Relaxed structures: P63/mmc Hf(0001) on I4/mmm In(101)

13 cells of Hf(0001) on 12 of In(101), with [2-750] along [1-3-1]; the film is strained by +0.4% and −0.2% in the plane and +0.0% along its normal. The learned potential PET-MAD placed the film on the substrate, for up to three pairs of terminations. DFT then relaxed up to 6 Å on each side of the interface, with the rest of the substrate held and the rest of the film rigid, and the same atoms of each slab alone.

The interface (Hf65In60), relaxed in r2SCAN+rVV10:
125
Lattice="9.921 5.7638 0 -9.921 5.7638 0 0 0 38.4" pbc="T T F"
In -1.653 1.05 7.629
In 1.653 1.05 7.629
In -6.614 3.932 7.629
In -3.307 3.932 7.629
In 0 3.932 7.629
In 3.307 3.932 7.629
In 6.614 3.932 7.629
In -4.961 6.814 7.629
In -1.653 6.814 7.629
In 1.653 6.814 7.629
In 4.961 6.814 7.629
In 0 9.696 7.629
In 0 0.064 10.337
In -4.96 2.946 10.337
In -1.653 2.946 10.337
In 1.654 2.946 10.337
In 4.961 2.946 10.337
In -6.614 5.828 10.337
In -3.307 5.828 10.337
In 0 5.828 10.337
In 3.307 5.828 10.337
In 6.614 5.828 10.337
In -1.653 8.71 10.337
In 1.654 8.71 10.337
In -3.307 1.969 12.968
In 0 1.969 12.968
In 3.307 1.969 12.968
In -8.268 4.851 12.968
In -4.96 4.851 12.968
In -1.654 4.851 12.968
In 1.653 4.851 12.968
In 4.961 4.851 12.968
In 8.268 4.851 12.968
In -3.307 7.733 12.968
In 0 7.733 12.968
In 3.307 7.733 12.968
In -1.614 0.972 15.618
In 1.626 0.959 15.618
In -0.005 3.863 15.634
In -3.353 3.768 15.738
In 3.259 3.906 15.728
In 0.09 9.574 15.727
In -6.541 3.924 15.782
In 4.944 6.629 15.789
In 1.582 6.776 15.765
In -1.768 6.605 15.865
In -5.017 6.906 15.862
In -3.103 9.558 15.872
In 2.736 6.013 18.544
In 5.117 8.154 18.524
In 2.064 9.147 18.548
In -1.747 1.545 18.566
In 3.649 2.856 18.559
In 0.544 3.773 18.571
In -2.538 4.725 18.556
In 5.881 5.003 18.553
In -5.517 5.628 18.571
In -8.647 6.458 18.577
In -0.355 6.908 18.566
In -1.05 9.933 18.564
Hf 1.794 2.442 21.085
Hf -1.26 3.318 21.084
Hf -4.319 4.218 21.063
Hf 4.091 4.659 21.067
Hf -7.37 5.101 21.092
Hf 1.017 5.537 21.086
Hf 9.428 5.982 21.087
Hf -2.036 6.418 21.111
Hf 6.379 6.87 21.079
Hf -5.082 7.32 21.108
Hf 3.317 7.757 21.073
Hf 0.257 8.635 21.071
Hf -2.782 9.534 21.103
Hf -0.003 1.986 23.521
Hf -3.061 2.874 23.512
Hf 5.334 3.319 23.517
Hf -6.103 3.757 23.516
Hf 2.292 4.204 23.516
Hf -0.768 5.087 23.522
Hf 7.626 5.534 23.521
Hf -3.826 5.965 23.523
Hf 4.577 6.415 23.514
Hf -6.877 6.859 23.525
Hf 1.52 7.31 23.515
Hf -1.525 8.189 23.52
Hf 0.756 10.4 23.518
Hf 1.777 2.432 26.048
Hf -1.275 3.318 26.048
Hf -4.328 4.205 26.048
Hf 4.067 4.648 26.048
Hf -7.381 5.092 26.048
Hf 1.014 5.535 26.048
Hf 9.409 5.979 26.048
Hf -2.039 6.422 26.048
Hf 6.356 6.865 26.048
Hf -5.091 7.309 26.048
Hf 3.303 7.752 26.048
Hf 0.251 8.639 26.048
Hf -2.802 9.525 26.048
Hf -0.014 1.98 28.607
Hf -3.067 2.867 28.607
Hf 5.328 3.31 28.607
Hf -6.12 3.753 28.607
Hf 2.275 4.197 28.607
Hf -0.778 5.084 28.607
Hf 7.617 5.527 28.607
Hf -3.83 5.97 28.607
Hf 4.564 6.414 28.607
Hf -6.883 6.857 28.607
Hf 1.512 7.3 28.607
Hf -1.541 8.187 28.607
Hf 0.749 10.404 28.607
Hf 1.766 2.426 31.026
Hf -1.287 3.313 31.026
Hf -4.34 4.2 31.026
Hf 4.055 4.643 31.026
Hf -7.392 5.087 31.026
Hf 1.003 5.53 31.026
Hf 9.397 5.973 31.026
Hf -2.05 6.417 31.026
Hf 6.345 6.86 31.026
Hf -5.103 7.303 31.026
Hf 3.292 7.747 31.026
Hf 0.239 8.633 31.026
Hf -2.813 9.52 31.026

The strained slab of P63/mmc Hf(0001) alone (Hf65), relaxed in r2SCAN+rVV10:
65
Lattice="9.921 5.7638 0 -9.921 5.7638 0 0 0 23.04" pbc="T T F"
Hf 1.81 2.437 6.597
Hf -1.243 3.322 6.596
Hf -4.296 4.21 6.596
Hf 4.098 4.654 6.597
Hf -7.348 5.096 6.596
Hf 1.047 5.54 6.596
Hf 9.441 5.984 6.596
Hf -2.006 6.427 6.596
Hf 6.389 6.87 6.596
Hf -5.058 7.313 6.596
Hf 3.336 7.757 6.596
Hf 0.283 8.643 6.596
Hf -2.769 9.53 6.596
Hf 0.019 1.986 8.957
Hf -3.033 2.873 8.957
Hf 5.361 3.316 8.956
Hf -6.086 3.76 8.956
Hf 2.309 4.204 8.957
Hf -0.743 5.09 8.956
Hf 7.651 5.533 8.956
Hf -3.796 5.976 8.957
Hf 4.598 6.42 8.956
Hf -6.849 6.863 8.956
Hf 1.546 7.307 8.956
Hf -1.507 8.194 8.957
Hf 0.782 10.411 8.956
Hf 1.796 2.441 11.519
Hf -1.256 3.328 11.519
Hf -4.309 4.214 11.519
Hf 4.086 4.658 11.519
Hf -7.361 5.101 11.519
Hf 1.033 5.545 11.519
Hf 9.428 5.988 11.519
Hf -2.019 6.431 11.519
Hf 6.375 6.875 11.519
Hf -5.072 7.318 11.519
Hf 3.323 7.761 11.519
Hf 0.27 8.648 11.519
Hf -2.782 9.535 11.519
Hf 0.005 1.989 14.078
Hf -3.048 2.876 14.078
Hf 5.347 3.32 14.078
Hf -6.1 3.763 14.078
Hf 2.294 4.206 14.078
Hf -0.758 5.093 14.078
Hf 7.636 5.536 14.078
Hf -3.811 5.98 14.078
Hf 4.584 6.423 14.078
Hf -6.863 6.866 14.078
Hf 1.531 7.31 14.078
Hf -1.521 8.197 14.078
Hf 0.768 10.413 14.078
Hf 1.785 2.436 16.497
Hf -1.268 3.322 16.497
Hf -4.32 4.209 16.497
Hf 4.075 4.653 16.497
Hf -7.373 5.096 16.497
Hf 1.022 5.539 16.497
Hf 9.417 5.983 16.497
Hf -2.031 6.426 16.497
Hf 6.364 6.87 16.497
Hf -5.083 7.313 16.497
Hf 3.311 7.756 16.497
Hf 0.259 8.643 16.497
Hf -2.794 9.53 16.497
